Relaxed surfaces of AgTiTaO5 (C2/m)

Miller indices refer to the conventional cell with roughly a = 18.9 Å, b = 3.8 Å, c = 6.5 Å, beta = 88.8°. A slab's termination, or an adsorbate's site, needn't be the most stable one. Unless it was free, the lattice is the bulk crystal's, which may come from another functional.

A (001) slab (4 Ag, 20 O, 4 Ta and 4 Ti atoms), relaxed in r2SCAN:
32
Lattice="3.7802 0 0 1.8901 9.7676 0 0 0 27.2678" pbc="T T F"
O 3.78 7.619 7.431
Ag 3.78 9.617 7.871
O 1.89 5.439 7.953
Ti 3.78 6.106 8.186
O 1.89 1.857 8.336
O 3.78 3.915 8.501
Ta 1.89 3.565 8.858
O 3.78 6.417 9.987
O 1.89 3.655 10.739
O 3.78 8.705 11.648
Ta 3.78 6.923 11.803
O 1.89 6.37 12.005
Ag 1.89 0.824 12.426
Ti 1.89 4.274 12.469
O 3.78 4.784 12.688
O 1.89 2.696 13.34
O 3.78 7.072 13.928
O 1.89 4.983 14.579
Ti 3.78 5.494 14.799
Ag 3.78 8.943 14.842
O 3.78 3.398 15.263
Ta 1.89 2.845 15.465
O 1.89 1.062 15.62
O 3.78 6.112 16.528
O 1.89 3.351 17.281
Ta 3.78 6.202 18.41
O 1.89 5.853 18.767
O 3.78 7.91 18.932
Ti 1.89 3.661 19.082
O 3.78 4.329 19.314
Ag 1.89 0.151 19.397
O 1.89 2.149 19.837

A (100) slab (4 Ag, 20 O, 4 Ta and 4 Ti atoms), relaxed in r2SCAN:
32
Lattice="3.7802 0 0 0 6.4663 0 0 0 32.8886" pbc="T T F"
Ag 0 2.377 7.873
O 0 4.544 7.864
O 0 0.699 9.294
Ta 0 5.178 9.541
O 1.89 5.272 10.097
O 0 3.336 10.392
Ti 0 1.664 10.944
O 1.89 1.414 11.431
O 0 6.031 11.698
Ti 1.89 5.789 12.202
O 1.89 4.133 12.853
O 0 2.156 13.01
Ta 1.89 2.318 13.545
O 1.89 0.273 13.788
O 1.89 2.68 15.298
Ag 1.89 5.798 15.666
Ag 1.89 1.937 17.222
O 1.89 5.055 17.59
O 1.89 0.996 19.1
Ta 1.89 5.417 19.344
O 0 5.579 19.879
O 1.89 3.602 20.035
Ti 1.89 1.946 20.687
O 0 1.704 21.19
O 1.89 6.321 21.458
Ti 0 6.072 21.945
O 0 4.399 22.496
O 1.89 2.463 22.791
Ta 0 2.558 23.347
O 0 0.57 23.595
O 0 3.191 25.025
Ag 0 5.358 25.015
